Relaxed structures: ZrAgAl

Films of ZrAgAl with (11-20) faces were cut to different thicknesses. Each has the bulk's composition, and bare surfaces. The in-plane lattice was held at the bulk's, and all atoms relaxed.

ZrAgAl (P63/mmc), relaxed in PBEsol:
{"group": "P6_3/mmc", "cell": {"a": 4.538, "c": 6.086}, "sites": [["Ag", "2c", "1/3", "2/3", 0.25], ["Al", "2d", "1/3", "2/3", 0.75], ["Zr", "2a", 0, 0, 0]]}

The (11-20) surface of ZrAgAl (P63/mmc), 4.5 Å film, relaxed in r2SCAN:
12
Lattice="6.2712 0 0 0 7.8568 0 0 0 15.2689" pbc="T T F"
Ag 4.703 1.418 6.239
Ag 1.568 6.439 6.239
Al 1.568 1.528 6.315
Al 4.703 6.328 6.315
Zr 0 3.928 7.028
Zr 3.136 3.928 7.028
Zr 0 0 8.241
Zr 3.136 0 8.241
Al 4.703 2.4 8.954
Ag 1.568 2.511 9.03
Ag 4.703 5.346 9.03
Al 1.568 5.457 8.954

The (11-20) surface of ZrAgAl (P63/mmc), 4.5 Å film, relaxed in PBEsol:
12
Lattice="6.0849 0 0 0 7.8599 0 0 0 15.2689" pbc="T T F"
Ag 4.564 1.42 6.271
Al 1.521 1.492 6.305
Ag 1.521 6.44 6.271
Al 4.564 6.368 6.305
Zr 0 3.93 6.98
Zr 3.042 3.93 6.98
Zr 0 0 8.289
Zr 3.042 0 8.289
Al 4.564 2.438 8.963
Ag 1.521 2.51 8.998
Ag 4.564 5.35 8.998
Al 1.521 5.422 8.963

The (11-20) surface of ZrAgAl (P63/mmc), 6.8 Å film, relaxed in r2SCAN:
18
Lattice="6.2712 0 0 0 7.8568 0 0 0 17.5377" pbc="T T F"
Ag 4.703 1.264 6.448
Al 1.568 1.379 6.393
Al 4.703 6.478 6.393
Ag 1.568 6.592 6.448
Zr 0 3.928 6.64
Zr 3.136 3.928 6.64
Zr 0 0 8.769
Zr 3.136 0 8.769
Ag 1.568 2.567 8.769
Al 4.703 2.595 8.769
Al 1.568 5.262 8.769
Ag 4.703 5.29 8.769
Zr 0 3.928 10.898
Zr 3.136 3.928 10.898
Ag 4.703 1.264 11.09
Al 1.568 1.379 11.144
Al 4.703 6.478 11.144
Ag 1.568 6.592 11.09

The (11-20) surface of ZrAgAl (P63/mmc), 6.8 Å film, relaxed in PBEsol:
18
Lattice="6.0849 0 0 0 7.8599 0 0 0 17.5377" pbc="T T F"
Al 1.521 1.36 6.384
Al 4.564 6.5 6.384
Ag 4.564 1.28 6.451
Ag 1.521 6.58 6.451
Zr 0 3.93 6.631
Zr 3.042 3.93 6.631
Zr 0 0 8.769
Zr 3.042 0 8.769
Ag 1.521 2.564 8.769
Al 4.564 2.592 8.769
Al 1.521 5.268 8.769
Ag 4.564 5.296 8.769
Zr 0 3.93 10.907
Zr 3.042 3.93 10.907
Ag 4.564 1.28 11.086
Ag 1.521 6.58 11.086
Al 1.521 1.36 11.154
Al 4.564 6.5 11.154

The (11-20) surface of ZrAgAl (P63/mmc), 9.1 Å film, relaxed in r2SCAN:
24
Lattice="6.2712 0 0 0 7.8568 0 0 0 19.8066" pbc="T T F"
Ag 4.703 1.273 6.416
Al 1.568 1.423 6.411
Al 4.703 6.434 6.411
Ag 1.568 6.584 6.416
Zr 0 3.928 6.626
Zr 3.136 3.928 6.626
Zr 0 0 8.639
Zr 3.136 0 8.639
Ag 1.568 2.611 8.848
Al 4.703 2.636 8.77
Al 1.568 5.22 8.77
Ag 4.703 5.246 8.848
Al 1.568 1.292 11.036
Ag 4.703 1.318 10.959
Ag 1.568 6.539 10.959
Al 4.703 6.565 11.036
Zr 0 3.928 11.167
Zr 3.136 3.928 11.167
Zr 0 0 13.181
Zr 3.136 0 13.181
Al 4.703 2.505 13.395
Ag 1.568 2.655 13.39
Ag 4.703 5.201 13.39
Al 1.568 5.351 13.395

The (11-20) surface of ZrAgAl (P63/mmc), 9.1 Å film, relaxed in PBEsol:
24
Lattice="6.0849 0 0 0 7.8599 0 0 0 19.8066" pbc="T T F"
Ag 4.564 1.295 6.424
Al 1.521 1.395 6.391
Al 4.564 6.465 6.391
Ag 1.521 6.565 6.424
Zr 0 3.93 6.614
Zr 3.042 3.93 6.614
Zr 0 0 8.657
Zr 3.042 0 8.657
Ag 1.521 2.608 8.827
Al 4.564 2.633 8.775
Al 1.521 5.227 8.775
Ag 4.564 5.252 8.827
Al 1.521 1.297 11.032
Ag 4.564 1.322 10.979
Ag 1.521 6.538 10.979
Al 4.564 6.563 11.032
Zr 0 3.93 11.149
Zr 3.042 3.93 11.149
Zr 0 0 13.193
Zr 3.042 0 13.193
Al 4.564 2.535 13.415
Ag 1.521 2.635 13.383
Ag 4.564 5.225 13.383
Al 1.521 5.325 13.415
